Relaxed point defects in CuAcO2 (R-3m)

Each is one defect in a periodic cell, named by the atoms that it adds and removes. Nearby atoms may have rearranged, and its site needn't be the most stable one. Unless it was free, the lattice is the bulk crystal's, which may come from another functional.

One interstitial O atom (Ac3Cu3O7), relaxed in r2SCAN with the lattice free:
13
Lattice="-0.1314 -2.4699 5.6218 -5.7556 1.4514 -11.018 0.56 2.8439 -22.3355" pbc="T T T"
O -3.217 2.831 -24.172
Ac -1.436 1.653 -19.632
Ac -5.453 1.698 -19.277
Cu -3.645 0.507 -16.782
O 0.345 0.475 -15.092
O -3.637 0.194 -15.006
O -1.656 1.537 -13.067
O -4.659 -0.278 -11.162
Cu -5.542 1.407 -11.165
Ac -3.734 0.216 -8.67
O -5.681 -0.749 -7.319
Cu -1.781 -1.004 -5.654
O -1.775 -1.074 -3.861
